Relaxed point defects in Ba2Y2Si2O9 (P21/c)

Each is one defect in a periodic cell, named by the atoms that it adds and removes. Nearby atoms may have rearranged, and its site needn't be the most stable one. Unless it was free, the lattice is the bulk crystal's, which may come from another functional.

One Si vacancy (Ba16O72Si15Y16, charge -3, atomic moments summing to 0.8 μB), relaxed in r2SCAN:
119
Lattice="-3.8901 0 -10.4359 0 -11.584 0 -15.2718 0 -0.0213" pbc="T T T"
O -13.907 -8.445 -10.343
O -6.359 -8.379 -10.278
O -10.823 -8.281 -10.184
O -18.342 -7.532 -10.164
Y -14.384 -4.432 -9.969
Y -6.845 -4.455 -9.931
Y -18.198 -4.631 -9.802
Y -10.601 -4.5 -9.766
O -16.2 -8.992 -9.538
O -14.329 -10.907 -9.407
O -6.795 -10.852 -9.357
O -12.536 -5.634 -9.365
O -5.028 -5.557 -9.445
O -10.531 -10.786 -9.286
O -8.621 -8.881 -9.276
O -16.112 -5.628 -9.347
O -8.648 -5.648 -9.27
Si -14.648 -9.334 -9.182
Si -6.992 -9.281 -9.098
Si -10.247 -9.227 -9.01
Ba -4.925 -1.185 -8.794
Ba -16.281 -1.061 -8.759
Ba -8.687 -1.009 -8.794
Ba -12.472 -0.975 -8.723
O -18.303 -11.229 -8.608
O -18.294 -3.002 -8.208
O -14.308 -3.037 -8.136
O -6.847 -3.016 -8.126
O -10.639 -2.869 -8.126
O -14.242 -8.847 -7.681
O -6.646 -8.8 -7.593
O -10.59 -8.742 -7.5
Ba -16.351 -7.143 -7.163
Ba -4.83 -6.859 -7.054
Ba -12.607 -6.8 -6.953
O -3.058 -8.519 -6.881
Ba -8.617 -6.864 -6.924
Si -10.357 -3.491 -6.663
Si -2.673 -3.536 -6.71
O -10.578 -5.087 -6.631
O -2.777 -5.137 -6.594
Si -14.743 -3.493 -6.639
Si -7.132 -3.499 -6.608
Y -3.015 -10.533 -6.491
O -8.718 -11.469 -6.382
O -16.13 -11.385 -6.433
O -16.36 -3.034 -6.434
O -5.03 -0.022 -6.405
O -12.361 -11.44 -6.327
O -14.545 -5.054 -6.309
O -6.83 -5.05 -6.34
O -8.753 -3.153 -6.316
Y -6.721 -10.301 -5.841
Y -14.317 -10.203 -5.803
Y -10.563 -10.254 -5.731
O -3.471 -2.803 -5.523
O -14.126 -2.555 -5.468
O -11.05 -2.727 -5.432
O -6.542 -2.573 -5.424
O -8.409 -8.941 -5.11
O -12.575 -8.993 -5.04
O -15.576 -8.563 -4.919
O -5.187 -9.142 -4.774
Y -8.585 -1.313 -4.684
Y -16.167 -1.202 -4.731
Y -4.827 -1.285 -4.613
Y -12.52 -1.245 -4.563
O -2.864 -0.219 -4.291
O -14.383 -0.089 -4.163
O -4.712 -6.621 -4.053
O -12.383 -6.547 -4.053
O -10.482 -0.165 -4.088
O -6.835 -0.144 -4.097
O -8.679 -6.505 -4.03
O -10.5 -8.484 -3.858
O -2.755 -8.487 -3.863
Si -4.394 -8.181 -3.755
Si -12.133 -8.109 -3.758
Si -8.885 -8.089 -3.821
Si -16.42 -8.117 -3.632
Ba -6.634 -4.824 -3.553
Ba -2.927 -4.767 -3.641
Ba -10.58 -4.713 -3.563
Ba -14.326 -4.768 -3.539
O -16.304 -6.524 -3.289
O -16.258 -2.809 -3.07
O -8.566 -2.878 -2.975
O -4.829 -2.904 -2.88
O -12.555 -2.823 -2.86
O -8.366 -8.611 -2.392
O -12.547 -8.628 -2.283
O -16.024 -8.846 -2.225
O -4.749 -8.614 -2.205
Ba -2.753 -10.58 -1.875
Ba -6.65 -10.536 -1.752
Ba -10.502 -10.533 -1.725
Si -8.88 -2.3 -1.488
Si -1.186 -2.318 -1.512
Si -12.162 -2.285 -1.391
Si -4.453 -2.318 -1.427
O -8.583 -0.736 -1.305
O -4.722 -0.738 -1.307
O -14.176 -5.9 -1.199
O -10.473 -5.886 -1.214
O -3.089 -5.851 -1.176
O -10.509 -2.605 -1.228
O -0.907 -0.76 -1.225
O -12.435 -0.714 -1.169
O -6.613 -5.863 -1.115
O -2.821 -2.638 -1.146
Y -1.048 -6.933 -0.839
Ba -14.289 -10.26 -0.677
Y -8.555 -7.027 -0.695
Y -12.321 -7.18 -0.485
Y -4.835 -7.097 -0.545
O -0.491 -3.285 -0.433
O -8.278 -3.18 -0.274
O -12.661 -3.217 -0.171
O -5.061 -3.143 -0.171

One interstitial O atom (Ba16O73Si16Y16, charge -2), relaxed in r2SCAN:
121
Lattice="-3.8901 0 -10.4359 0 -11.584 0 -15.2718 0 -0.0213" pbc="T T T"
O -6.4 -8.463 -10.251
O -18.449 -8.288 -10.17
O -10.788 -8.297 -10.18
O -13.795 -8.742 -10.131
Y -14.441 -4.432 -10.003
Y -6.772 -4.486 -9.904
Y -18.189 -4.434 -9.863
Y -10.619 -4.502 -9.759
O -12.581 -5.627 -9.367
O -4.919 -5.649 -9.358
O -18.118 -10.801 -9.34
O -10.595 -10.806 -9.289
O -16.201 -8.884 -9.291
O -8.617 -5.676 -9.272
O -16.28 -5.613 -9.313
O -8.63 -8.94 -9.218
O -6.773 -10.864 -9.108
Si -17.835 -9.253 -9.022
Si -10.269 -9.261 -8.992
Si -7.006 -9.276 -8.998
Ba -12.622 -1.019 -8.857
Si -14.607 -9.223 -8.834
Ba -8.749 -1.045 -8.747
Ba -4.795 -0.992 -8.735
Ba -16.36 -1.123 -8.647
O -14.471 -10.768 -8.403
O -6.696 -2.919 -8.231
O -14.28 -3.073 -8.138
O -10.696 -2.868 -8.075
O -3.104 -2.997 -8.042
O -10.618 -8.76 -7.491
O -2.915 -8.776 -7.487
O -6.618 -8.689 -7.548
O -14.319 -8.4 -7.477
Ba -4.828 -6.791 -6.96
Ba -8.616 -6.869 -6.868
Ba -16.272 -6.785 -6.85
Ba -12.445 -6.724 -6.885
Si -7.011 -3.443 -6.723
Si -14.652 -3.499 -6.624
Si -2.656 -3.493 -6.577
Si -10.255 -3.406 -6.614
O -10.455 -5.002 -6.499
O -6.784 -5.026 -6.52
O -16.294 -3.149 -6.459
O -8.617 -3.032 -6.453
O -8.688 -11.456 -6.381
O -12.379 -11.518 -6.282
O -4.729 -11.464 -6.323
O -16.453 -11.448 -6.324
O -14.399 -5.053 -6.297
O -2.926 -5.057 -6.333
Y -14.353 -10.354 -5.993
Y -6.716 -10.338 -5.901
Y -10.635 -10.331 -5.752
Y -2.933 -10.26 -5.696
O -6.311 -2.602 -5.546
O -14.103 -2.556 -5.435
O -10.807 -2.603 -5.331
O -3.172 -2.603 -5.331
O -15.959 -8.942 -5.075
O -5.1 -9.055 -4.954
O -8.257 -8.966 -5.037
O -12.74 -9.1 -4.946
Y -16.286 -1.307 -4.706
Y -8.642 -1.289 -4.647
Y -4.829 -1.278 -4.559
Y -12.501 -1.293 -4.36
O -14.534 -0.095 -4.207
O -6.751 -0.134 -4.159
O -10.513 -8.482 -4.059
O -10.407 -0.107 -4.082
O -2.886 -8.51 -3.973
O -12.431 -6.599 -4.041
O -8.639 -6.555 -4.001
O -4.743 -6.58 -4.049
O -2.891 -0.124 -4.007
O -16.324 -6.528 -3.938
Si -12.139 -8.158 -3.777
Si -16.53 -8.119 -3.813
Si -8.892 -8.134 -3.81
Si -4.506 -8.14 -3.764
Ba -6.664 -4.846 -3.568
Ba -10.566 -4.759 -3.548
Ba -14.282 -4.73 -3.491
Ba -2.927 -4.732 -3.502
O -8.41 -2.988 -3.097
O -16.21 -2.834 -2.97
O -4.936 -2.868 -2.852
O -12.432 -3.035 -2.822
O -8.521 -8.657 -2.331
O -0.87 -8.665 -2.323
O -12.462 -8.632 -2.255
O -4.867 -8.622 -2.255
O -12.528 -0.741 -2.122
Ba -14.36 -10.598 -1.8
Ba -6.751 -10.594 -1.75
Ba -2.868 -10.519 -1.654
Ba -10.54 -10.655 -1.641
Si -8.822 -2.442 -1.609
O -8.572 -0.851 -1.57
O -10.377 -3.048 -1.495
Si -1.283 -2.317 -1.453
Si -4.523 -2.332 -1.389
Si -11.924 -2.155 -1.382
O -2.896 -2.712 -1.22
O -1.046 -0.75 -1.195
O -4.753 -0.749 -1.204
O -10.599 -6.083 -1.09
O -14.29 -5.913 -1.117
O -6.638 -5.916 -1.085
O -2.958 -5.947 -1.132
Y -8.612 -7.118 -0.604
Y -0.958 -7.056 -0.648
Y -12.53 -7.104 -0.542
Y -4.859 -7.111 -0.503
O -8.163 -3.159 -0.318
O -0.67 -3.204 -0.256
O -12.722 -3.081 -0.225
O -11.069 -1.152 -0.222
O -5.057 -3.192 -0.129

One interstitial O atom (Ba16O73Si16Y16, charge -1, atomic moments summing to 0.9 μB), loosely relaxed in r2SCAN:
121
Lattice="-3.8901 0 -10.4359 0 -11.584 0 -15.2718 0 -0.0213" pbc="T T T"
O -6.38 -8.474 -10.241
O -18.439 -8.296 -10.18
O -10.776 -8.318 -10.184
O -13.767 -8.78 -10.149
Y -14.446 -4.508 -9.961
Y -6.78 -4.486 -9.905
Y -18.221 -4.454 -9.836
Y -10.608 -4.516 -9.761
O -12.578 -5.652 -9.362
O -18.13 -10.81 -9.339
O -10.553 -10.814 -9.261
O -16.187 -8.927 -9.332
O -8.613 -5.678 -9.272
O -16.295 -5.642 -9.31
O -4.918 -5.646 -9.348
O -8.614 -8.921 -9.208
O -6.776 -10.868 -9.095
Si -17.824 -9.264 -9.031
Si -10.247 -9.262 -8.983
Si -6.993 -9.277 -8.986
Si -14.596 -9.264 -8.862
Ba -12.527 -1.007 -8.771
Ba -8.716 -1.064 -8.749
Ba -4.807 -0.991 -8.738
Ba -16.382 -1.108 -8.605
O -14.453 -10.815 -8.434
O -14.32 -3.011 -8.197
O -6.68 -2.934 -8.215
O -10.683 -2.899 -8.066
O -3.077 -2.974 -8.033
O -10.607 -8.754 -7.487
O -2.889 -8.782 -7.496
O -6.602 -8.694 -7.536
O -14.323 -8.443 -7.499
Ba -8.598 -6.865 -6.88
Ba -16.266 -6.805 -6.855
Ba -4.813 -6.793 -6.94
Ba -12.44 -6.749 -6.895
Si -14.642 -3.473 -6.674
Si -6.996 -3.456 -6.708
Si -2.638 -3.479 -6.567
Si -10.244 -3.437 -6.608
O -10.457 -5.026 -6.464
O -6.758 -5.033 -6.491
O -8.688 -11.462 -6.387
O -14.391 -5.035 -6.394
O -16.274 -3.115 -6.438
O -8.609 -3.063 -6.446
O -12.346 -11.51 -6.282
O -4.731 -11.465 -6.309
O -16.445 -11.448 -6.317
O -2.899 -5.046 -6.342
Y -14.348 -10.347 -5.997
Y -6.711 -10.34 -5.895
Y -10.582 -10.304 -5.755
Y -2.936 -10.251 -5.695
O -14.031 -2.557 -5.497
O -6.332 -2.593 -5.523
O -10.79 -2.609 -5.336
O -3.165 -2.595 -5.322
O -15.956 -8.965 -5.062
O -8.317 -8.993 -5.064
O -12.735 -9.07 -4.978
O -5.122 -9.045 -4.943
Y -16.289 -1.291 -4.68
Y -8.636 -1.315 -4.687
Y -4.83 -1.275 -4.546
Y -12.473 -1.286 -4.443
O -14.488 -0.106 -4.211
O -10.414 -0.122 -4.087
O -6.774 -0.138 -4.141
O -10.522 -8.488 -4.014
O -2.897 -8.486 -4.001
O -12.417 -6.576 -4.05
O -8.633 -6.559 -4.023
O -4.77 -6.568 -4.025
O -16.314 -6.528 -3.979
O -2.881 -0.116 -4.007
Si -16.54 -8.114 -3.823
Si -12.154 -8.139 -3.794
Si -8.889 -8.133 -3.824
Si -4.52 -8.13 -3.757
Ba -14.304 -4.752 -3.536
Ba -10.529 -4.769 -3.528
Ba -6.686 -4.818 -3.54
Ba -2.924 -4.738 -3.504
O -8.461 -2.903 -3.033
O -16.187 -2.841 -2.971
O -12.411 -3.057 -2.863
O -4.93 -2.876 -2.85
O -8.489 -8.658 -2.353
O -12.508 -8.622 -2.281
O -0.897 -8.643 -2.324
O -4.859 -8.63 -2.249
O -12.643 -0.801 -2.072
Ba -14.406 -10.55 -1.787
Ba -10.516 -10.513 -1.762
Ba -6.744 -10.614 -1.716
Ba -2.884 -10.516 -1.644
Si -8.84 -2.394 -1.531
Si -1.269 -2.317 -1.457
Si -12.008 -2.257 -1.429
Si -4.509 -2.344 -1.388
O -8.652 -0.802 -1.374
O -10.407 -2.978 -1.348
O -2.881 -2.722 -1.225
O -4.748 -0.763 -1.202
O -1.048 -0.744 -1.222
O -10.598 -6.103 -1.094
O -2.952 -5.952 -1.129
O -14.304 -5.9 -1.125
O -6.641 -5.927 -1.082
Y -12.561 -7.104 -0.554
Y -8.591 -7.136 -0.601
Y -0.967 -7.055 -0.639
Y -4.852 -7.117 -0.506
O -11.36 -0.955 -0.439
O -8.142 -3.163 -0.296
O -0.649 -3.181 -0.247
O -12.726 -3.115 -0.213
O -5.038 -3.207 -0.126

One interstitial Ba atom (Ba17O72Si16Y16, charge +2), loosely relaxed in r2SCAN:
121
Lattice="-3.8901 0 -10.4359 0 -11.584 0 -15.2718 0 -0.0213" pbc="T T T"
O -6.54 -8.414 -10.315
O -14.155 -8.325 -10.277
O -18.827 -8.957 -10.18
O -10.896 -8.437 -10.149
Y -6.766 -4.494 -9.955
Y -14.159 -4.43 -9.867
Y -18.185 -4.552 -9.681
Y -10.499 -4.585 -9.637
O -6.61 -10.89 -9.288
O -14.466 -10.788 -9.28
O -16.391 -8.85 -9.297
O -12.498 -5.707 -9.317
O -8.49 -5.723 -9.324
O -4.921 -5.625 -9.327
O -16.086 -5.486 -9.314
O -8.63 -9.025 -9.197
O -10.536 -10.86 -9.12
Si -6.979 -9.328 -9.056
Si -14.745 -9.221 -9.067
Si -17.968 -9.319 -8.861
Si -10.26 -9.285 -8.937
Ba -8.63 -1.004 -8.915
Ba -12.396 -0.988 -8.701
O -17.996 -10.901 -8.461
Ba -15.937 -1.14 -8.453
O -18.202 -2.585 -8.263
O -10.471 -2.715 -8.163
O -6.944 -3.121 -8.129
O -14.196 -3.045 -8.017
Ba -5.145 -1.218 -7.937
O -6.553 -8.776 -7.603
O -14.336 -8.708 -7.591
O -10.593 -8.745 -7.441
O -2.982 -8.543 -7.439
O -10.46 -5.061 -7.086
O -2.911 -4.93 -7.119
Ba -16.225 -6.79 -6.989
Ba -8.538 -6.892 -6.937
Ba -12.468 -6.792 -6.928
Ba -4.88 -6.762 -6.849
Si -10.309 -3.483 -6.755
Si -2.664 -3.361 -6.819
Si -7.146 -3.5 -6.562
Si -14.672 -3.508 -6.529
O -8.535 -11.532 -6.421
O -16.333 -3.126 -6.42
O -16.087 -11.553 -6.27
O -12.334 -11.4 -6.283
O -14.399 -5.056 -6.236
O -6.757 -5.002 -6.176
O -4.723 -11.284 -6.065
O -8.754 -3.223 -6.135
Y -2.686 -10.383 -5.901
Y -14.255 -10.278 -5.916
Y -10.346 -10.395 -5.839
Y -6.684 -10.214 -5.795
O -11.21 -2.92 -5.56
O -3.507 -2.714 -5.615
O -6.449 -2.35 -5.642
O -14.176 -2.54 -5.336
O -8.447 -9.059 -5.129
O -16.06 -9.085 -5.033
O -5.583 -8.664 -4.818
O -13.119 -8.867 -4.656
Y -12.395 -1.322 -4.57
Y -8.423 -1.305 -4.642
Y -16.041 -1.285 -4.474
Y -4.767 -1.213 -4.409
O -16.494 -6.527 -4.313
O -3.081 -8.543 -4.208
O -10.596 -8.615 -4.146
O -8.76 -6.594 -4.119
O -12.197 -6.452 -4.095
O -10.365 -0.261 -4.141
O -2.753 -0.201 -4.138
O -14.258 -0.092 -4.124
Si -1.487 -8.071 -3.953
O -6.726 -0.085 -4.037
Si -8.977 -8.165 -3.89
Si -12.089 -8.012 -3.761
Si -4.624 -8.096 -3.682
O -4.738 -6.497 -3.654
Ba -2.979 -4.706 -3.652
Ba -10.444 -4.639 -3.581
Ba -14.296 -4.95 -3.468
Ba -6.752 -4.876 -3.381
O -16.208 -3.164 -3.072
O -12.441 -2.974 -2.903
O -4.969 -2.951 -2.924
O -8.518 -2.782 -2.88
Ba -14.325 -9.913 -2.364
O -8.563 -8.652 -2.407
O -1.096 -8.422 -2.423
O -4.788 -8.754 -2.204
O -12.283 -8.412 -2.198
O -0.997 -0.899 -1.851
Ba -10.443 -10.537 -1.713
Ba -2.792 -10.54 -1.727
Ba -6.721 -10.549 -1.644
Si -1.321 -2.481 -1.641
Si -4.543 -2.397 -1.474
Si -12.093 -2.315 -1.48
O -12.401 -0.71 -1.523
Si -8.85 -2.302 -1.369
O -4.717 -0.793 -1.407
O -2.906 -2.778 -1.319
O -2.831 -5.926 -1.176
O -10.406 -5.818 -1.168
O -10.5 -2.62 -1.1
O -8.597 -0.743 -1.089
O -6.595 -5.96 -1.005
O -14.208 -6.068 -0.924
Y -8.51 -7.094 -0.64
Y -4.68 -7.112 -0.588
Y -0.96 -7.129 -0.521
Y -12.161 -6.969 -0.493
O -0.622 -3.087 -0.306
O -8.266 -3.248 -0.19
O -5.071 -3.2 -0.187
O -12.883 -2.95 -0.22
Ba -14.524 -0.845 -0.098

One interstitial Ba atom (Ba17O72Si16Y16, charge +1, atomic moments summing to 0.4 μB), relaxed in r2SCAN:
121
Lattice="-3.8901 0 -10.4359 0 -11.584 0 -15.2718 0 -0.0213" pbc="T T T"
O -6.554 -8.397 -10.333
O -14.171 -8.333 -10.242
O -18.818 -8.844 -10.112
O -10.946 -8.465 -10.133
Y -6.753 -4.485 -9.955
Y -14.164 -4.435 -9.867
Y -18.192 -4.522 -9.692
Y -10.502 -4.587 -9.633
O -6.625 -10.872 -9.308
O -12.489 -5.702 -9.319
O -8.494 -5.73 -9.338
O -4.926 -5.621 -9.322
O -16.097 -5.459 -9.317
O -8.647 -9.013 -9.221
O -10.531 -10.871 -9.09
O -14.373 -10.751 -9.086
Si -6.998 -9.313 -9.075
O -16.372 -8.796 -9.149
Si -14.726 -9.189 -8.985
Si -10.268 -9.291 -8.931
Ba -8.624 -1.005 -8.909
Si -17.962 -9.3 -8.823
Ba -12.393 -1 -8.639
Ba -15.979 -1.085 -8.484
O -18.062 -10.881 -8.423
O -18.182 -2.594 -8.26
O -10.458 -2.723 -8.162
O -6.907 -3.105 -8.135
O -14.221 -3.021 -8.029
Ba -5.085 -1.178 -8.006
O -6.579 -8.764 -7.617
O -14.297 -8.622 -7.534
O -10.574 -8.74 -7.434
O -3.002 -8.543 -7.386
O -2.921 -4.929 -7.101
Ba -16.236 -6.773 -6.981
O -10.443 -5.044 -7.049
Ba -8.546 -6.891 -6.93
Ba -12.452 -6.776 -6.939
Ba -4.873 -6.758 -6.876
Si -2.659 -3.36 -6.813
Si -10.287 -3.463 -6.74
Si -7.113 -3.487 -6.57
Si -14.672 -3.485 -6.531
O -8.519 -11.533 -6.434
O -16.334 -3.124 -6.395
O -16.099 -11.55 -6.27
O -14.394 -5.037 -6.258
O -12.324 -11.409 -6.228
O -6.745 -4.997 -6.183
O -4.734 -11.286 -6.074
O -8.722 -3.209 -6.149
Y -2.694 -10.383 -5.901
Y -14.251 -10.28 -5.916
Y -10.344 -10.407 -5.829
Y -6.677 -10.217 -5.802
O -3.506 -2.713 -5.612
O -6.426 -2.345 -5.64
O -11.153 -2.861 -5.538
O -14.16 -2.517 -5.343
O -16.089 -9.076 -5.055
O -8.433 -9.085 -5.11
O -5.586 -8.621 -4.84
O -13.12 -8.844 -4.67
Y -8.422 -1.298 -4.647
Y -16.044 -1.279 -4.47
Y -12.396 -1.312 -4.468
Y -4.773 -1.212 -4.427
O -16.558 -6.535 -4.332
O -10.592 -8.6 -4.181
O -3.101 -8.579 -4.158
O -12.165 -6.422 -4.212
O -8.706 -6.63 -4.104
O -10.323 -0.246 -4.14
O -2.765 -0.205 -4.133
O -14.287 -0.071 -4.128
Si -1.507 -8.083 -3.953
O -6.721 -0.076 -4.034
Si -8.974 -8.195 -3.876
Si -12.077 -7.968 -3.815
Si -4.644 -8.119 -3.659
Ba -10.377 -4.684 -3.611
Ba -2.985 -4.699 -3.648
O -4.731 -6.52 -3.532
Ba -14.326 -5.042 -3.493
Ba -6.749 -4.882 -3.382
O -16.199 -3.173 -3.059
O -12.448 -3.285 -2.948
O -4.967 -2.948 -2.922
O -8.473 -2.767 -2.873
O -8.61 -8.681 -2.382
O -1.084 -8.403 -2.425
Ba -14.263 -9.873 -2.348
O -4.845 -8.806 -2.197
O -12.268 -8.288 -2.243
O -12.393 -0.926 -1.996
O -1.004 -0.904 -1.847
Ba -10.586 -10.572 -1.659
Ba -2.798 -10.541 -1.74
Ba -6.787 -10.582 -1.623
Si -12.106 -2.474 -1.608
Si -1.309 -2.485 -1.624
Si -4.541 -2.391 -1.472
Si -8.872 -2.319 -1.367
O -4.73 -0.791 -1.391
O -2.906 -2.771 -1.314
O -2.828 -5.908 -1.178
O -10.41 -5.844 -1.151
O -10.511 -2.723 -1.177
O -6.606 -5.963 -1.005
O -8.691 -0.76 -1.041
O -14.212 -6.053 -0.915
Y -8.531 -7.109 -0.638
Y -4.668 -7.095 -0.637
Y -0.947 -7.121 -0.522
Y -12.179 -6.994 -0.454
O -0.632 -3.106 -0.292
O -12.892 -2.916 -0.268
O -8.277 -3.254 -0.182
O -5.076 -3.207 -0.194
Ba -14.384 -0.733 -0.221

One interstitial Y atom (Ba16O72Si16Y17, charge +3), loosely relaxed in r2SCAN:
121
Lattice="-3.8901 0 -10.4359 0 -11.584 0 -15.2718 0 -0.0213" pbc="T T T"
Y -18.249 -1.42 -10.445
O -6.563 -8.393 -10.279
O -14.156 -8.304 -10.301
O -18.819 -8.712 -10.188
O -10.877 -8.381 -10.172
Y -14.188 -4.489 -9.886
Y -6.821 -4.527 -9.902
Y -10.54 -4.562 -9.755
Y -18.186 -4.703 -9.659
O -16.374 -9.028 -9.414
O -18.11 -11.114 -9.3
O -14.303 -10.763 -9.262
O -12.483 -5.707 -9.336
O -8.576 -5.687 -9.264
O -4.947 -5.657 -9.333
O -16.099 -5.622 -9.326
O -10.513 -10.818 -9.183
O -6.768 -10.841 -9.23
Si -17.968 -9.476 -9.065
Si -14.718 -9.218 -9.094
O -8.67 -8.887 -9.117
Si -7.043 -9.266 -9.001
Si -10.293 -9.245 -8.938
Ba -8.689 -1.048 -8.803
Ba -12.327 -1.001 -8.731
Ba -15.866 -1.007 -8.499
O -18.193 -2.527 -8.367
O -6.769 -3.048 -8.177
O -14.22 -3.039 -8.108
O -10.559 -2.912 -8.144
Ba -5.14 -0.983 -8.069
O -14.408 -8.672 -7.608
O -2.953 -8.977 -7.52
O -6.578 -8.748 -7.549
O -10.678 -8.734 -7.445
O -2.902 -4.882 -7.193
Ba -16.298 -6.853 -6.973
Ba -8.583 -6.853 -6.869
Ba -12.51 -6.785 -6.905
Ba -4.853 -6.827 -6.888
Si -2.668 -3.31 -6.899
Si -10.261 -3.493 -6.671
O -10.513 -5.079 -6.568
Si -14.69 -3.514 -6.626
Si -7.035 -3.483 -6.632
O -16.331 -3.049 -6.52
O -8.649 -11.472 -6.378
O -16.253 -11.437 -6.355
O -12.382 -11.401 -6.324
O -14.487 -5.067 -6.316
O -6.7 -5.013 -6.291
O -8.65 -3.17 -6.308
O -4.708 -11.313 -6.066
Y -14.3 -10.24 -5.907
Y -10.456 -10.297 -5.769
Y -6.723 -10.244 -5.756
Y -2.787 -10.274 -5.655
O -3.444 -2.666 -5.657
O -6.403 -2.39 -5.61
O -10.931 -2.657 -5.471
O -14.148 -2.563 -5.434
O -16.02 -8.996 -5.051
O -8.411 -8.999 -5.079
O -5.338 -8.846 -4.864
O -12.97 -8.94 -4.786
Y -16.121 -1.312 -4.691
Y -8.559 -1.32 -4.692
Y -12.432 -1.278 -4.634
Y -4.806 -1.246 -4.447
O -16.399 -6.48 -4.194
O -14.375 -0.116 -4.167
O -10.572 -8.47 -4.12
O -2.972 -8.469 -4.096
O -10.467 -0.161 -4.074
O -6.788 -0.134 -4.053
O -2.731 -0.221 -4.012
Si -16.637 -8.039 -3.9
O -8.641 -6.575 -3.945
O -12.37 -6.485 -3.949
O -4.743 -6.481 -3.919
Si -8.948 -8.143 -3.817
Si -12.134 -8.054 -3.74
Si -4.564 -8.062 -3.708
Ba -10.488 -4.721 -3.644
Ba -2.949 -4.702 -3.599
Ba -14.342 -4.863 -3.443
Ba -6.709 -4.798 -3.441
O -16.25 -2.904 -3.053
O -12.428 -2.896 -2.934
O -4.839 -2.903 -2.866
O -8.604 -2.801 -2.93
O -8.589 -8.727 -2.356
O -0.972 -8.496 -2.388
O -12.342 -8.564 -2.212
O -4.79 -8.642 -2.21
Ba -14.323 -10.177 -2.108
Ba -10.472 -10.572 -1.674
Ba -6.688 -10.559 -1.658
Ba -2.782 -10.536 -1.619
Si -12.099 -2.351 -1.473
Si -1.266 -2.391 -1.538
Si -8.87 -2.304 -1.414
Si -4.477 -2.337 -1.402
O -12.604 -0.792 -1.271
O -4.705 -0.752 -1.284
O -0.78 -0.839 -1.304
O -2.922 -5.911 -1.175
O -10.45 -5.836 -1.198
O -6.588 -5.948 -1.075
O -2.828 -2.659 -1.147
O -10.523 -2.55 -1.074
O -8.568 -0.758 -1.125
O -14.228 -6.049 -0.966
Y -8.517 -7.082 -0.7
Y -0.989 -7.111 -0.571
Y -12.205 -7.028 -0.574
Y -4.753 -7.151 -0.501
O -0.449 -3.189 -0.375
O -8.291 -3.278 -0.26
O -12.878 -3.106 -0.256
O -5.038 -3.196 -0.163

One interstitial Y atom (Ba16O72Si16Y17, charge +2, atomic moments summing to 0.6 μB), relaxed in r2SCAN:
121
Lattice="-3.8901 0 -10.4359 0 -11.584 0 -15.2718 0 -0.0213" pbc="T T T"
Y -18.17 -1.433 -10.391
O -6.569 -8.383 -10.277
O -14.186 -8.234 -10.321
O -18.825 -8.673 -10.181
O -10.905 -8.371 -10.151
Y -14.204 -4.474 -9.898
Y -6.809 -4.51 -9.896
Y -10.549 -4.549 -9.752
Y -18.186 -4.7 -9.651
O -14.307 -10.718 -9.444
O -16.389 -8.989 -9.409
O -18.139 -11.069 -9.288
O -12.487 -5.699 -9.343
O -8.572 -5.676 -9.261
O -4.951 -5.659 -9.326
O -16.107 -5.634 -9.334
O -10.53 -10.808 -9.16
O -6.798 -10.837 -9.243
Si -17.981 -9.445 -9.057
Si -14.726 -9.202 -9.147
O -8.682 -8.875 -9.13
Si -7.057 -9.262 -9.006
Si -10.305 -9.235 -8.926
Ba -8.729 -1.045 -8.795
Ba -12.405 -0.973 -8.672
Ba -15.813 -0.963 -8.497
O -18.192 -2.559 -8.341
O -6.76 -3.026 -8.171
O -14.21 -3.109 -8.095
O -10.577 -2.907 -8.144
Ba -5.13 -0.962 -8.125
O -14.39 -8.724 -7.643
O -2.973 -8.939 -7.513
O -6.591 -8.754 -7.55
O -10.659 -8.718 -7.428
O -2.888 -4.904 -7.167
Ba -16.287 -6.884 -6.979
Ba -8.587 -6.853 -6.872
Ba -12.52 -6.805 -6.919
Ba -4.848 -6.83 -6.896
Si -2.653 -3.327 -6.881
Si -10.267 -3.494 -6.678
O -10.518 -5.082 -6.58
Si -14.681 -3.544 -6.607
Si -7.034 -3.481 -6.633
O -16.319 -3.071 -6.487
O -8.626 -11.473 -6.375
O -16.369 -11.418 -6.314
O -12.298 -11.39 -6.271
O -14.495 -5.104 -6.292
O -6.703 -5.016 -6.308
O -8.652 -3.174 -6.324
O -4.733 -11.332 -6.081
Y -14.317 -10.313 -5.945
Y -10.446 -10.297 -5.755
Y -6.722 -10.249 -5.75
Y -2.818 -10.264 -5.647
O -3.426 -2.685 -5.631
O -6.41 -2.415 -5.58
O -10.925 -2.663 -5.471
O -14.128 -2.625 -5.394
O -16.017 -8.992 -5.064
O -8.403 -8.993 -5.071
O -5.324 -8.842 -4.869
O -12.954 -8.948 -4.841
Y -16.151 -1.323 -4.714
Y -8.552 -1.325 -4.688
Y -12.429 -1.288 -4.627
Y -4.806 -1.255 -4.447
O -16.398 -6.486 -4.178
O -14.388 -0.141 -4.189
O -10.568 -8.479 -4.094
O -2.966 -8.472 -4.075
O -10.434 -0.182 -4.07
O -8.632 -6.572 -3.952
O -12.37 -6.498 -3.957
O -2.771 -0.224 -3.992
O -6.781 -0.131 -4.044
Si -16.624 -8.049 -3.9
O -4.728 -6.474 -3.919
Si -12.152 -8.074 -3.761
Si -8.944 -8.139 -3.811
Si -4.557 -8.057 -3.706
Ba -10.487 -4.729 -3.661
Ba -2.927 -4.69 -3.591
Ba -14.335 -4.85 -3.452
Ba -6.691 -4.792 -3.446
O -16.24 -2.871 -3.017
O -12.4 -2.935 -2.955
O -4.824 -2.901 -2.852
O -8.582 -2.816 -2.938
O -8.57 -8.715 -2.352
O -0.962 -8.51 -2.386
O -12.382 -8.579 -2.233
O -4.804 -8.631 -2.209
Ba -14.342 -10.229 -2.095
Ba -10.475 -10.567 -1.711
Ba -6.696 -10.563 -1.632
Ba -2.79 -10.54 -1.618
Si -12.083 -2.376 -1.497
Si -1.243 -2.353 -1.498
Si -8.856 -2.307 -1.424
Si -4.466 -2.329 -1.388
O -12.594 -0.82 -1.342
O -0.773 -0.803 -1.254
O -4.719 -0.749 -1.268
O -2.928 -5.896 -1.17
O -10.452 -5.818 -1.222
O -8.562 -0.759 -1.152
O -6.584 -5.938 -1.075
O -10.506 -2.565 -1.098
O -2.817 -2.629 -1.122
O -14.242 -6.034 -0.973
Y -8.526 -7.064 -0.702
Y -0.988 -7.1 -0.582
Y -12.215 -7.013 -0.606
Y -4.75 -7.136 -0.5
O -8.281 -3.281 -0.27
O -12.846 -3.15 -0.284
O -0.448 -3.174 -0.334
O -5.026 -3.198 -0.154
